Relaxed structures from a DFT study of the etch step (*N)2ZrF2 + HCl(g) → (*N)ZrClF2 + *NH (HCl breaking the Zr-N back bond; once the site has reacted with 1 HF; Zr in place of the reacting Si atom; the site also has a dative bond to *NH; the site also has a dative bond to *NH2) on β-Si3N4(0001) with 6.0 NH2 and 6.0 NH per nm²

They can include metastable forms, forms that only their symmetry keeps from distorting, and reference structures, such as a clean host or a free molecule. Many lattices were held, and may come from another functional. Learned potentials proposed many of the starting structures, and made any amorphous part.

A slab (1 Cl, 2 F, 45 H, 68 N, 44 Si and 1 Zr atoms), relaxed in r2SCAN+rVV10 with the first 60 atoms held:
161
Lattice="13.1581 0 0 -6.5791 11.3953 0 0 0 25" pbc="T T F"
H 10.907 0.976 6
H 6.859 1.361 6
H 1.971 1.461 6
H 4.328 4.775 6
H 0.28 5.159 6
H 8.55 5.26 6
H -2.251 8.573 6
H 6.859 8.958 6
H 1.971 9.058 6
H 4.546 1.866 6.36
H -0.657 2.727 6.36
H 9.269 3.005 6.359
H -2.033 5.664 6.36
H 5.922 6.525 6.36
H 2.689 6.803 6.359
H 4.546 9.463 6.36
H -0.657 10.323 6.36
H -3.89 10.602 6.359
N 8.772 0 7.197
Si 10.487 0.212 7.197
Si 7.731 1.379 7.197
Si 1.52 2.207 7.197
N -0.203 2.392 7.197
N 4.609 2.426 7.197
N 8.752 2.779 7.197
N 2.193 3.798 7.197
Si 3.908 4.011 7.197
Si 1.152 5.177 7.197
Si 8.099 6.006 7.197
N -1.97 6.225 7.197
N 6.376 6.191 7.197
N 2.173 6.577 7.197
N -4.386 7.597 7.197
Si -2.672 7.809 7.197
Si 7.731 8.975 7.197
Si 1.52 9.804 7.197
N -0.203 9.989 7.197
N 4.609 10.023 7.197
N -4.406 10.375 7.197
N 4.386 0 8.649
N 10.985 1.02 8.649
N 1.97 1.372 8.649
N 6.783 1.406 8.649
Si 5.059 1.591 8.649
Si -1.152 2.42 8.649
Si 9.251 3.586 8.649
N -2.193 3.799 8.649
N 4.406 4.818 8.649
N 0.203 5.205 8.649
N 8.549 5.171 8.649
Si -1.52 5.389 8.649
Si 5.427 6.218 8.649
Si 2.672 7.384 8.649
N 4.386 7.597 8.649
N -2.173 8.617 8.649
N 1.97 8.969 8.649
N 6.782 9.003 8.649
Si 5.059 9.188 8.649
Si -1.152 10.017 8.649
Si -3.908 11.183 8.649
N 8.78 0.002 10.122
Si 10.498 0.201 10.109
Si 7.742 1.386 10.096
N -0.228 2.401 10.117
N 4.62 2.419 10.089
N 8.752 2.796 10.093
Si 3.91 3.998 10.106
Si 1.163 5.173 10.104
Si 8.078 6.005 10.097
N -1.947 6.225 10.091
N 6.355 6.188 10.094
N 2.18 6.582 10.09
N 8.768 7.587 10.124
Si -2.671 7.802 10.096
Si 7.738 8.975 10.097
Si 1.511 9.808 10.097
N -0.211 9.987 10.087
N 4.624 10.015 10.095
N -4.363 10.339 10.071
Si 1.506 2.178 10.156
N 2.194 3.781 10.175
N 6.8 1.413 11.543
Si 5.086 1.59 11.54
Si -1.216 2.428 11.541
Si 9.22 3.62 11.548
Si -1.505 5.396 11.548
Si 2.677 7.409 11.539
N -2.181 8.616 11.543
N 1.948 8.971 11.546
Si -1.153 10.003 11.543
Si -3.88 11.181 11.495
N 4.406 -0.001 11.618
N 10.987 0.994 11.587
N 1.907 1.291 11.561
N 10.933 3.825 11.607
N 4.388 4.813 11.562
N 0.223 5.179 11.567
N 8.517 5.192 11.556
Si 5.411 6.213 11.555
N 4.394 7.608 11.631
N 6.808 9.055 11.56
Si 5.083 9.195 11.559
N 4.606 2.473 12.907
N 8.732 2.733 12.928
N 6.421 6.243 12.929
N -2.028 6.268 12.918
N 2.19 6.532 12.913
N -0.171 9.99 12.935
N 4.555 10.042 12.941
Si 10.435 0.191 13.044
Si 7.708 1.362 13.014
Si 3.944 4.027 13.039
Si 1.15 5.197 13.037
Si 8.115 6.055 13.004
Si -2.675 7.844 13.011
Si 7.719 9.01 13.037
Si 1.523 9.789 13.015
N -4.408 10.434 12.982
N -0.372 2.476 13.079
N -4.381 7.649 13.147
N 2.156 11.385 13.139
H -0.33 3.442 13.424
N 2.208 3.803 13.372
H -2.431 5.639 13.613
H 2.919 6.525 13.626
H 6.079 6.926 13.608
H 4.202 9.398 13.648
H -3.614 10.301 13.622
H -0.523 10.659 13.62
Zr 1.544 1.386 13.673
H 4.363 1.847 13.676
H -1.07 2.082 13.74
H 9.429 2.808 13.663
F 0.187 0.192 14.422
N 6.745 1.293 14.435
H 2.155 3.776 14.405
N 4.413 4.904 14.446
N 0.148 5.191 14.408
N 8.679 5.227 14.416
N -2.259 8.744 14.414
N 6.722 8.836 14.429
N 2.088 8.976 14.425
N 10.831 1.02 14.513
H -0.573 5.883 14.527
H 8.291 4.309 14.59
H 5.391 5.133 14.552
H 1.753 8.044 14.623
H -1.292 8.963 14.603
F 3.216 0.994 14.67
H 6.102 2.029 14.681
H 6.17 9.649 14.669
H 11.669 0.75 15.017
H 10.065 1.185 15.15
H 0.335 4.611 15.219
H 7.252 8.545 15.242
H 7.159 0.868 15.252
H 4.006 4.604 15.324
H 8.666 5.784 15.261
H -2.774 8.531 15.256
H 2.14 9.538 15.263
Cl 1.064 2.593 15.967

A slab (1 Cl, 2 F, 45 H, 68 N, 44 Si and 1 Zr atoms), relaxed in r2SCAN+rVV10 with the first 60 atoms held:
161
Lattice="13.1581 0 0 -6.5791 11.3953 0 0 0 25" pbc="T T F"
H 10.907 0.976 6
H 6.859 1.361 6
H 1.971 1.461 6
H 4.328 4.775 6
H 0.28 5.159 6
H 8.55 5.26 6
H -2.251 8.573 6
H 6.859 8.958 6
H 1.971 9.058 6
H 4.546 1.866 6.36
H -0.657 2.727 6.36
H 9.269 3.005 6.359
H -2.033 5.664 6.36
H 5.922 6.525 6.36
H 2.689 6.803 6.359
H 4.546 9.463 6.36
H -0.657 10.323 6.36
H -3.89 10.602 6.359
N 8.772 0 7.197
Si 10.487 0.212 7.197
Si 7.731 1.379 7.197
Si 1.52 2.207 7.197
N -0.203 2.392 7.197
N 4.609 2.426 7.197
N 8.752 2.779 7.197
N 2.193 3.798 7.197
Si 3.908 4.011 7.197
Si 1.152 5.177 7.197
Si 8.099 6.006 7.197
N -1.97 6.225 7.197
N 6.376 6.191 7.197
N 2.173 6.577 7.197
N -4.386 7.597 7.197
Si -2.672 7.809 7.197
Si 7.731 8.975 7.197
Si 1.52 9.804 7.197
N -0.203 9.989 7.197
N 4.609 10.023 7.197
N -4.406 10.375 7.197
N 4.386 0 8.649
N 10.985 1.02 8.649
N 1.97 1.372 8.649
N 6.783 1.406 8.649
Si 5.059 1.591 8.649
Si -1.152 2.42 8.649
Si 9.251 3.586 8.649
N -2.193 3.799 8.649
N 4.406 4.818 8.649
N 0.203 5.205 8.649
N 8.549 5.171 8.649
Si -1.52 5.389 8.649
Si 5.427 6.218 8.649
Si 2.672 7.384 8.649
N 4.386 7.597 8.649
N -2.173 8.617 8.649
N 1.97 8.969 8.649
N 6.782 9.003 8.649
Si 5.059 9.188 8.649
Si -1.152 10.017 8.649
Si -3.908 11.183 8.649
N 8.774 0.014 10.139
Si 10.498 0.207 10.112
Si 7.73 1.401 10.11
Si 1.514 2.193 10.124
N -0.221 2.408 10.105
N 4.609 2.413 10.093
N 8.75 2.805 10.102
N 2.194 3.792 10.147
Si 3.91 4.002 10.108
Si 1.16 5.181 10.112
Si 8.077 6.002 10.1
N -1.947 6.221 10.092
N 6.354 6.187 10.096
N 2.178 6.591 10.098
N 8.77 7.582 10.127
Si -2.669 7.797 10.097
Si 7.739 8.967 10.096
Si 1.518 9.811 10.099
N -0.204 9.981 10.084
N 4.62 10.017 10.095
N -4.356 10.321 10.059
N 1.951 1.279 11.484
Si 5.051 1.567 11.538
Si -1.192 2.438 11.534
N -2.169 8.601 11.548
Si -1.141 9.984 11.538
Si -3.874 11.156 11.481
N 10.999 1.006 11.585
N 6.78 1.452 11.572
Si 9.231 3.631 11.556
N 10.946 3.827 11.62
N 4.405 4.795 11.574
N 0.226 5.197 11.582
N 8.52 5.2 11.566
Si -1.495 5.405 11.556
Si 5.41 6.206 11.56
Si 2.674 7.411 11.554
N 4.394 7.605 11.633
N 1.959 8.983 11.554
N 6.817 9.064 11.563
Si 5.09 9.191 11.553
N -2.164 11.362 11.597
N 4.373 2.367 12.904
N 8.747 2.749 12.942
N -2.031 6.266 12.93
N 6.429 6.275 12.927
N 2.186 6.548 12.943
N -0.153 10.002 12.929
N 4.572 10.05 12.93
Si 10.457 0.2 13.042
Si 7.719 1.384 13.03
N -0.264 2.49 13.022
Si 8.12 6.076 13.012
Si -2.672 7.845 13.021
Si 7.736 9.051 13.041
Si 1.541 9.806 13.023
N -4.381 10.452 12.98
Si 3.876 4.029 13.051
Si 1.175 5.174 13.056
N 8.75 0.012 13.161
N -4.381 7.672 13.168
N 2.193 3.825 13.316
H -0.35 3.428 13.442
Zr 1.86 1.753 13.518
H -2.437 5.635 13.622
H 2.935 6.527 13.636
H 6.071 6.942 13.613
H -3.594 10.312 13.622
H -0.553 10.616 13.635
H -0.83 1.952 13.688
H 9.458 2.804 13.665
H 4.25 9.415 13.659
H 4.703 1.926 13.759
N 6.735 1.382 14.446
N 4.487 4.84 14.43
N 0.114 5.127 14.416
N 8.676 5.246 14.425
N -2.23 8.745 14.422
N 2.1 9.003 14.436
N 6.747 8.971 14.449
N 10.941 0.97 14.508
H 5.467 5.089 14.456
H -0.564 5.865 14.542
H 8.306 4.319 14.588
H 1.794 8.06 14.626
H -1.252 8.901 14.619
H 6.209 9.806 14.646
F 0.61 0.838 14.799
H 6.349 2.238 14.824
H 11.831 0.737 14.941
F 3.155 1.333 15.071
H 7.035 0.798 15.215
H 10.227 1.13 15.204
H 4.173 4.479 15.323
H 0.545 4.847 15.287
H 8.63 5.797 15.273
H -2.749 8.532 15.262
H 7.282 8.728 15.275
H 2.167 9.56 15.277
H 3.963 1.906 16.178
Cl 4.746 2.492 17.105

A slab (1 Cl, 2 F, 45 H, 68 N, 44 Si and 1 Zr atoms), relaxed in r2SCAN+rVV10 with the first 60 atoms held:
161
Lattice="13.1581 0 0 -6.5791 11.3953 0 0 0 25" pbc="T T F"
H 10.907 0.976 6
H 6.859 1.361 6
H 1.971 1.461 6
H 4.328 4.775 6
H 0.28 5.159 6
H 8.55 5.26 6
H -2.251 8.573 6
H 6.859 8.958 6
H 1.971 9.058 6
H 4.546 1.866 6.36
H -0.657 2.727 6.36
H 9.269 3.005 6.359
H -2.033 5.664 6.36
H 5.922 6.525 6.36
H 2.689 6.803 6.359
H 4.546 9.463 6.36
H -0.657 10.323 6.36
H -3.89 10.602 6.359
N 8.772 0 7.197
Si 10.487 0.212 7.197
Si 7.731 1.379 7.197
Si 1.52 2.207 7.197
N -0.203 2.392 7.197
N 4.609 2.426 7.197
N 8.752 2.779 7.197
N 2.193 3.798 7.197
Si 3.908 4.011 7.197
Si 1.152 5.177 7.197
Si 8.099 6.006 7.197
N -1.97 6.225 7.197
N 6.376 6.191 7.197
N 2.173 6.577 7.197
N -4.386 7.597 7.197
Si -2.672 7.809 7.197
Si 7.731 8.975 7.197
Si 1.52 9.804 7.197
N -0.203 9.989 7.197
N 4.609 10.023 7.197
N -4.406 10.375 7.197
N 4.386 0 8.649
N 10.985 1.02 8.649
N 1.97 1.372 8.649
N 6.783 1.406 8.649
Si 5.059 1.591 8.649
Si -1.152 2.42 8.649
Si 9.251 3.586 8.649
N -2.193 3.799 8.649
N 4.406 4.818 8.649
N 0.203 5.205 8.649
N 8.549 5.171 8.649
Si -1.52 5.389 8.649
Si 5.427 6.218 8.649
Si 2.672 7.384 8.649
N 4.386 7.597 8.649
N -2.173 8.617 8.649
N 1.97 8.969 8.649
N 6.782 9.003 8.649
Si 5.059 9.188 8.649
Si -1.152 10.017 8.649
Si -3.908 11.183 8.649
N 8.774 0.015 10.141
Si 10.499 0.207 10.113
Si 7.73 1.402 10.109
Si 1.513 2.193 10.123
N -0.221 2.409 10.105
N 4.61 2.412 10.093
N 8.75 2.805 10.102
N 2.194 3.792 10.144
Si 3.91 4.001 10.108
Si 1.16 5.181 10.112
Si 8.076 6.002 10.1
N -1.95 6.221 10.092
N 6.354 6.187 10.097
N 2.179 6.591 10.098
N 8.769 7.582 10.128
Si -2.67 7.797 10.096
Si 7.739 8.967 10.096
Si 1.519 9.812 10.099
N -0.203 9.981 10.083
N 4.621 10.017 10.095
N -4.355 10.32 10.059
N 1.948 1.276 11.481
Si 5.051 1.566 11.539
Si -1.193 2.439 11.534
N -2.169 8.6 11.548
Si -1.14 9.983 11.538
Si -3.874 11.157 11.48
N 11 1.007 11.586
N 6.781 1.451 11.571
Si 9.231 3.632 11.555
N 10.945 3.828 11.62
N 4.409 4.79 11.574
N 0.224 5.2 11.579
N 8.519 5.2 11.567
Si -1.495 5.406 11.556
Si 5.41 6.203 11.562
Si 2.673 7.411 11.554
N 4.394 7.604 11.635
N 1.961 8.986 11.554
N 6.818 9.065 11.565
Si 5.09 9.189 11.553
N -2.164 11.361 11.598
N 4.371 2.364 12.902
N 8.748 2.748 12.942
N -2.027 6.267 12.932
N 6.427 6.27 12.932
N 2.178 6.554 12.944
N -0.151 10.001 12.928
N 4.572 10.049 12.93
Si 10.459 0.2 13.043
Si 7.72 1.383 13.026
N -0.269 2.494 13.025
Si 3.87 4.026 13.05
Si 8.119 6.075 13.013
Si -2.671 7.844 13.021
Si 7.737 9.052 13.042
Si 1.543 9.805 13.024
N -4.375 10.452 12.982
Si 1.17 5.177 13.055
N 8.75 0.013 13.168
N -4.381 7.672 13.169
N 2.187 3.826 13.287
H -0.351 3.433 13.446
Zr 1.848 1.765 13.512
H -2.424 5.636 13.628
H 2.926 6.533 13.638
H 6.071 6.941 13.614
H -3.583 10.299 13.615
H -0.551 10.615 13.634
H -0.838 1.958 13.691
H 9.465 2.798 13.66
H 4.252 9.414 13.659
H 4.66 1.917 13.768
N 6.731 1.383 14.443
N 4.466 4.824 14.437
N 0.126 5.11 14.425
N 8.68 5.246 14.425
N -2.229 8.749 14.42
N 2.1 9.003 14.439
N 6.747 8.973 14.45
N 10.947 0.966 14.509
H 5.431 5.108 14.515
H 8.317 4.315 14.583
H -0.546 5.845 14.585
H 1.793 8.062 14.634
H -1.249 8.894 14.615
H 6.212 9.809 14.646
F 0.616 0.821 14.791
H 6.315 2.243 14.776
H 11.841 0.739 14.939
F 3.124 1.523 15.129
H 7.058 0.834 15.226
H 10.238 1.133 15.207
H 4.028 4.599 15.323
H 0.57 4.791 15.279
H 8.638 5.794 15.275
H -2.743 8.523 15.261
H 7.286 8.733 15.275
H 2.18 9.563 15.276
H 2.757 2.497 16.221
Cl 2.402 3.495 17.054

A slab (1 Cl, 2 F, 45 H, 68 N, 44 Si and 1 Zr atoms), relaxed in r2SCAN+rVV10 with the first 60 atoms held:
161
Lattice="13.1581 0 0 -6.5791 11.3953 0 0 0 25" pbc="T T F"
H 10.907 0.976 6
H 6.859 1.361 6
H 1.971 1.461 6
H 4.328 4.775 6
H 0.28 5.159 6
H 8.55 5.26 6
H -2.251 8.573 6
H 6.859 8.958 6
H 1.971 9.058 6
H 4.546 1.866 6.36
H -0.657 2.727 6.36
H 9.269 3.005 6.359
H -2.033 5.664 6.36
H 5.922 6.525 6.36
H 2.689 6.803 6.359
H 4.546 9.463 6.36
H -0.657 10.323 6.36
H -3.89 10.602 6.359
N 8.772 0 7.197
Si 10.487 0.212 7.197
Si 7.731 1.379 7.197
Si 1.52 2.207 7.197
N -0.203 2.392 7.197
N 4.609 2.426 7.197
N 8.752 2.779 7.197
N 2.193 3.798 7.197
Si 3.908 4.011 7.197
Si 1.152 5.177 7.197
Si 8.099 6.006 7.197
N -1.97 6.225 7.197
N 6.376 6.191 7.197
N 2.173 6.577 7.197
N -4.386 7.597 7.197
Si -2.672 7.809 7.197
Si 7.731 8.975 7.197
Si 1.52 9.804 7.197
N -0.203 9.989 7.197
N 4.609 10.023 7.197
N -4.406 10.375 7.197
N 4.386 0 8.649
N 10.985 1.02 8.649
N 1.97 1.372 8.649
N 6.783 1.406 8.649
Si 5.059 1.591 8.649
Si -1.152 2.42 8.649
Si 9.251 3.586 8.649
N -2.193 3.799 8.649
N 4.406 4.818 8.649
N 0.203 5.205 8.649
N 8.549 5.171 8.649
Si -1.52 5.389 8.649
Si 5.427 6.218 8.649
Si 2.672 7.384 8.649
N 4.386 7.597 8.649
N -2.173 8.617 8.649
N 1.97 8.969 8.649
N 6.782 9.003 8.649
Si 5.059 9.188 8.649
Si -1.152 10.017 8.649
Si -3.908 11.183 8.649
N 8.774 0.012 10.137
Si 10.497 0.207 10.111
Si 7.732 1.399 10.107
Si 1.514 2.194 10.124
N -0.221 2.405 10.108
N 4.612 2.414 10.091
N 8.752 2.803 10.101
N 2.194 3.793 10.145
Si 3.91 4.002 10.107
Si 1.159 5.181 10.112
Si 8.077 6.002 10.1
N -1.948 6.221 10.092
N 6.355 6.188 10.096
N 2.178 6.591 10.097
N 8.769 7.582 10.127
Si -2.67 7.797 10.097
Si 7.738 8.967 10.096
Si 1.516 9.81 10.099
N -0.206 9.982 10.086
N 4.62 10.016 10.095
N -4.359 10.323 10.062
N 1.958 1.285 11.486
Si 5.055 1.571 11.538
Si -1.191 2.433 11.54
N -2.175 8.605 11.547
Si -1.145 9.986 11.542
Si -3.878 11.158 11.486
N 10.997 1.003 11.585
N 6.783 1.445 11.565
Si 9.233 3.629 11.553
N 10.948 3.825 11.622
N 4.402 4.8 11.569
N 0.226 5.196 11.579
N 8.521 5.198 11.564
Si -1.494 5.404 11.556
Si 5.41 6.208 11.559
Si 2.67 7.409 11.554
N 4.391 7.605 11.636
N 1.958 8.983 11.554
N 6.812 9.058 11.562
Si 5.086 9.19 11.553
N -2.168 11.367 11.608
N 4.409 2.397 12.894
N 8.746 2.743 12.936
N -2.034 6.269 12.926
N 6.425 6.263 12.93
N 2.176 6.552 12.943
N -0.158 9.996 12.933
N 4.571 10.048 12.934
Si 10.449 0.196 13.039
Si 7.716 1.38 13.023
N -0.277 2.472 13.041
Si 3.879 4.038 13.047
Si 8.118 6.07 13.011
Si -2.676 7.846 13.021
Si 7.729 9.043 13.039
Si 1.534 9.801 13.023
N -4.404 10.454 12.982
Si 1.167 5.176 13.06
N 8.744 0.009 13.159
N -4.385 7.667 13.167
N 2.195 3.828 13.306
Zr 1.872 1.772 13.515
H -0.354 3.416 13.454
H -2.43 5.636 13.621
H 2.92 6.538 13.64
H 6.074 6.935 13.613
H 4.22 9.409 13.647
H -3.627 10.337 13.641
H -0.548 10.622 13.635
H -0.873 1.948 13.699
H 9.44 2.827 13.672
H 4.575 1.893 13.762
N 6.736 1.363 14.441
N 4.462 4.851 14.439
N 0.111 5.118 14.41
N 8.676 5.238 14.423
N -2.24 8.744 14.422
N 6.738 8.948 14.446
N 2.101 9.001 14.436
N 10.939 0.955 14.508
H 5.435 5.108 14.517
H 8.292 4.319 14.596
H -0.584 5.834 14.557
H 1.783 8.063 14.633
H -1.264 8.909 14.622
H 6.152 9.752 14.632
H 6.244 2.193 14.744
F 0.619 0.878 14.925
H 11.803 0.685 14.966
F 3.168 1.303 14.955
H 7.098 0.861 15.239
H 10.236 1.213 15.185
H 4.052 4.567 15.318
H 0.449 4.709 15.272
H 8.663 5.793 15.27
H -2.762 8.534 15.262
H 7.274 8.729 15.279
H 2.16 9.565 15.273
H 0.418 1.8 16.143
Cl 0.153 2.726 17.069

A slab (1 Cl, 2 F, 45 H, 68 N, 44 Si and 1 Zr atoms), relaxed in r2SCAN+rVV10 with the first 60 atoms held:
161
Lattice="13.1581 0 0 -6.5791 11.3953 0 0 0 25" pbc="T T F"
H 10.907 0.976 6
H 6.859 1.361 6
H 1.971 1.461 6
H 4.328 4.775 6
H 0.28 5.159 6
H 8.55 5.26 6
H -2.251 8.573 6
H 6.859 8.958 6
H 1.971 9.058 6
H 4.546 1.866 6.36
H -0.657 2.727 6.36
H 9.269 3.005 6.359
H -2.033 5.664 6.36
H 5.922 6.525 6.36
H 2.689 6.803 6.359
H 4.546 9.463 6.36
H -0.657 10.323 6.36
H -3.89 10.602 6.359
N 8.772 0 7.197
Si 10.487 0.212 7.197
Si 7.731 1.379 7.197
Si 1.52 2.207 7.197
N -0.203 2.392 7.197
N 4.609 2.426 7.197
N 8.752 2.779 7.197
N 2.193 3.798 7.197
Si 3.908 4.011 7.197
Si 1.152 5.177 7.197
Si 8.099 6.006 7.197
N -1.97 6.225 7.197
N 6.376 6.191 7.197
N 2.173 6.577 7.197
N -4.386 7.597 7.197
Si -2.672 7.809 7.197
Si 7.731 8.975 7.197
Si 1.52 9.804 7.197
N -0.203 9.989 7.197
N 4.609 10.023 7.197
N -4.406 10.375 7.197
N 4.386 0 8.649
N 10.985 1.02 8.649
N 1.97 1.372 8.649
N 6.783 1.406 8.649
Si 5.059 1.591 8.649
Si -1.152 2.42 8.649
Si 9.251 3.586 8.649
N -2.193 3.799 8.649
N 4.406 4.818 8.649
N 0.203 5.205 8.649
N 8.549 5.171 8.649
Si -1.52 5.389 8.649
Si 5.427 6.218 8.649
Si 2.672 7.384 8.649
N 4.386 7.597 8.649
N -2.173 8.617 8.649
N 1.97 8.969 8.649
N 6.782 9.003 8.649
Si 5.059 9.188 8.649
Si -1.152 10.017 8.649
Si -3.908 11.183 8.649
N 8.774 0.015 10.14
Si 10.499 0.207 10.112
Si 7.73 1.401 10.109
Si 1.513 2.193 10.123
N -0.221 2.409 10.105
N 4.61 2.412 10.093
N 8.75 2.805 10.102
N 2.194 3.792 10.144
Si 3.91 4.001 10.108
Si 1.16 5.181 10.112
Si 8.076 6.002 10.1
N -1.949 6.221 10.092
N 6.354 6.187 10.097
N 2.179 6.591 10.098
N 8.769 7.582 10.128
Si -2.67 7.797 10.096
Si 7.739 8.967 10.096
Si 1.519 9.811 10.099
N -0.203 9.981 10.084
N 4.621 10.017 10.095
N -4.355 10.32 10.059
N 1.947 1.276 11.481
Si 5.051 1.566 11.538
Si -1.193 2.44 11.533
N -2.169 8.6 11.548
Si -1.14 9.983 11.538
Si -3.874 11.157 11.481
N 10.999 1.007 11.585
N 6.781 1.45 11.571
Si 9.231 3.632 11.555
N 10.945 3.829 11.62
N 4.408 4.79 11.574
N 0.224 5.2 11.579
N 8.52 5.2 11.567
Si -1.495 5.406 11.556
Si 5.41 6.203 11.562
Si 2.674 7.411 11.554
N 4.395 7.604 11.635
N 1.961 8.985 11.554
N 6.818 9.064 11.565
Si 5.09 9.189 11.554
N -2.164 11.361 11.599
N 4.375 2.365 12.902
N 8.748 2.748 12.941
N -2.026 6.267 12.932
N 6.427 6.269 12.932
N 2.181 6.553 12.944
N -0.151 10.001 12.928
N 4.572 10.049 12.93
Si 10.459 0.2 13.043
Si 7.72 1.383 13.025
N -0.271 2.494 13.025
Si 3.871 4.025 13.049
Si 8.119 6.075 13.013
Si -2.671 7.843 13.021
Si 7.737 9.051 13.042
Si 1.542 9.805 13.024
N -4.377 10.452 12.982
Si 1.171 5.176 13.055
N 8.75 0.013 13.169
N -4.38 7.671 13.17
N 2.187 3.824 13.29
H -0.351 3.434 13.444
Zr 1.844 1.762 13.512
H -2.424 5.636 13.628
H 2.932 6.527 13.634
H 6.07 6.938 13.615
H -3.584 10.299 13.615
H -0.55 10.616 13.634
H -0.844 1.962 13.69
H 9.463 2.8 13.661
H 4.25 9.415 13.659
H 4.653 1.913 13.768
N 6.728 1.38 14.442
N 4.466 4.827 14.436
N 0.127 5.111 14.425
N 8.679 5.244 14.425
N -2.229 8.749 14.42
N 2.1 9.001 14.438
N 6.747 8.971 14.45
N 10.948 0.967 14.508
H 5.433 5.104 14.511
H 8.311 4.315 14.583
H -0.545 5.847 14.582
H 1.796 8.057 14.626
H -1.249 8.897 14.614
H 6.21 9.806 14.647
F 0.613 0.819 14.791
H 6.309 2.242 14.769
H 11.842 0.739 14.937
F 3.126 1.508 15.121
H 7.07 0.846 15.228
H 10.241 1.139 15.206
H 4.032 4.595 15.322
H 0.573 4.798 15.28
H 8.639 5.792 15.274
H -2.744 8.529 15.261
H 7.285 8.729 15.275
H 2.166 9.558 15.278
H 2.802 2.48 16.232
Cl 2.499 3.474 17.086

A slab (1 Cl, 2 F, 45 H, 68 N, 44 Si and 1 Zr atoms), relaxed in r2SCAN+rVV10 with the first 60 atoms held:
161
Lattice="13.1581 0 0 -6.5791 11.3953 0 0 0 25" pbc="T T F"
H 10.907 0.976 6
H 6.859 1.361 6
H 1.971 1.461 6
H 4.328 4.775 6
H 0.28 5.159 6
H 8.55 5.26 6
H -2.251 8.573 6
H 6.859 8.958 6
H 1.971 9.058 6
H 4.546 1.866 6.36
H -0.657 2.727 6.36
H 9.269 3.005 6.359
H -2.033 5.664 6.36
H 5.922 6.525 6.36
H 2.689 6.803 6.359
H 4.546 9.463 6.36
H -0.657 10.323 6.36
H -3.89 10.602 6.359
N 8.772 0 7.197
Si 10.487 0.212 7.197
Si 7.731 1.379 7.197
Si 1.52 2.207 7.197
N -0.203 2.392 7.197
N 4.609 2.426 7.197
N 8.752 2.779 7.197
N 2.193 3.798 7.197
Si 3.908 4.011 7.197
Si 1.152 5.177 7.197
Si 8.099 6.006 7.197
N -1.97 6.225 7.197
N 6.376 6.191 7.197
N 2.173 6.577 7.197
N -4.386 7.597 7.197
Si -2.672 7.809 7.197
Si 7.731 8.975 7.197
Si 1.52 9.804 7.197
N -0.203 9.989 7.197
N 4.609 10.023 7.197
N -4.406 10.375 7.197
N 4.386 0 8.649
N 10.985 1.02 8.649
N 1.97 1.372 8.649
N 6.783 1.406 8.649
Si 5.059 1.591 8.649
Si -1.152 2.42 8.649
Si 9.251 3.586 8.649
N -2.193 3.799 8.649
N 4.406 4.818 8.649
N 0.203 5.205 8.649
N 8.549 5.171 8.649
Si -1.52 5.389 8.649
Si 5.427 6.218 8.649
Si 2.672 7.384 8.649
N 4.386 7.597 8.649
N -2.173 8.617 8.649
N 1.97 8.969 8.649
N 6.782 9.003 8.649
Si 5.059 9.188 8.649
Si -1.152 10.017 8.649
Si -3.908 11.183 8.649
N 8.772 0.007 10.116
Si 10.492 0.204 10.103
Si 7.737 1.394 10.101
Si 1.512 2.217 10.091
N -0.22 2.399 10.115
N 4.627 2.418 10.092
N 8.768 2.793 10.102
N 2.197 3.805 10.145
Si 3.921 3.999 10.11
Si 1.164 5.19 10.096
Si 8.085 6.004 10.098
N -1.956 6.211 10.096
N 6.359 6.176 10.094
N 2.178 6.595 10.096
N 8.772 7.589 10.112
Si -2.669 7.797 10.102
Si 7.738 8.975 10.098
Si 1.505 9.814 10.094
N -0.218 9.985 10.093
N 4.621 10.015 10.094
N -4.391 10.371 10.098
N 2.025 1.356 11.465
Si 2.678 7.427 11.541
N 1.957 8.987 11.543
N 6.797 8.99 11.546
Si 5.088 9.179 11.547
N 10.977 1.004 11.571
N 6.791 1.427 11.55
Si 5.072 1.58 11.55
Si -1.166 2.41 11.575
Si 9.25 3.608 11.56
N 4.403 4.796 11.571
N 0.221 5.211 11.559
N 8.551 5.185 11.551
Si -1.504 5.394 11.559
Si 5.416 6.198 11.557
N 4.393 7.596 11.632
N -2.177 8.596 11.555
Si -1.16 9.989 11.558
Si -3.889 11.177 11.552
N -2.173 11.383 11.647
N -2.18 3.801 11.679
H 2.336 2.012 12.183
H 0.484 1.52 12.79
N 4.518 2.436 12.925
N 8.735 2.73 12.933
N -2.02 6.247 12.947
N 6.433 6.214 12.926
N 2.179 6.602 12.948
N -0.163 9.977 12.942
N 4.569 10.036 12.934
Si 10.432 0.183 13.012
Si 7.705 1.366 13.018
N -0.191 2.258 13.049
Si 1.2 5.218 12.976
Si 8.124 6.038 13.002
Si -2.676 7.834 13.044
Si 7.721 8.98 13.022
Si 1.527 9.797 13.014
N -4.463 10.379 12.95
Si 3.906 4.036 13.062
N -4.381 7.625 13.127
N 2.155 11.394 13.12
N 2.213 3.892 13.314
H 4.177 1.798 13.639
H -2.51 5.62 13.589
H 2.966 6.505 13.594
H 6.083 6.868 13.628
H 4.147 9.395 13.61
H -0.521 10.621 13.647
H -0.887 1.801 13.685
H 9.242 3.015 13.761
H -4.392 10.948 13.789
N 6.728 1.308 14.433
N 4.429 4.919 14.44
N 0.233 5.125 14.449
N 8.678 5.217 14.427
H -0.751 5.363 14.373
N 6.742 8.877 14.434
N 2.132 9.025 14.431
N 10.987 0.889 14.477
N -2.189 8.513 14.538
H 6.077 2.058 14.615
H 5.411 5.107 14.575
H 1.857 8.076 14.632
H -1.204 8.732 14.619
H 6.042 9.585 14.594
H 8.139 4.422 14.742
F 1.974 1.221 14.799
Zr 1.165 3.01 14.908
H -2.73 9.3 14.875
H 10.488 1.575 15.023
H 11.625 0.387 15.075
H 0.611 5.703 15.198
H 8.882 5.828 15.209
H 7.192 1.002 15.279
H 3.955 4.678 15.304
H 7.236 8.64 15.284
H 2.152 9.6 15.263
F 2.358 3.769 16.244
Cl -0.735 2.833 16.468
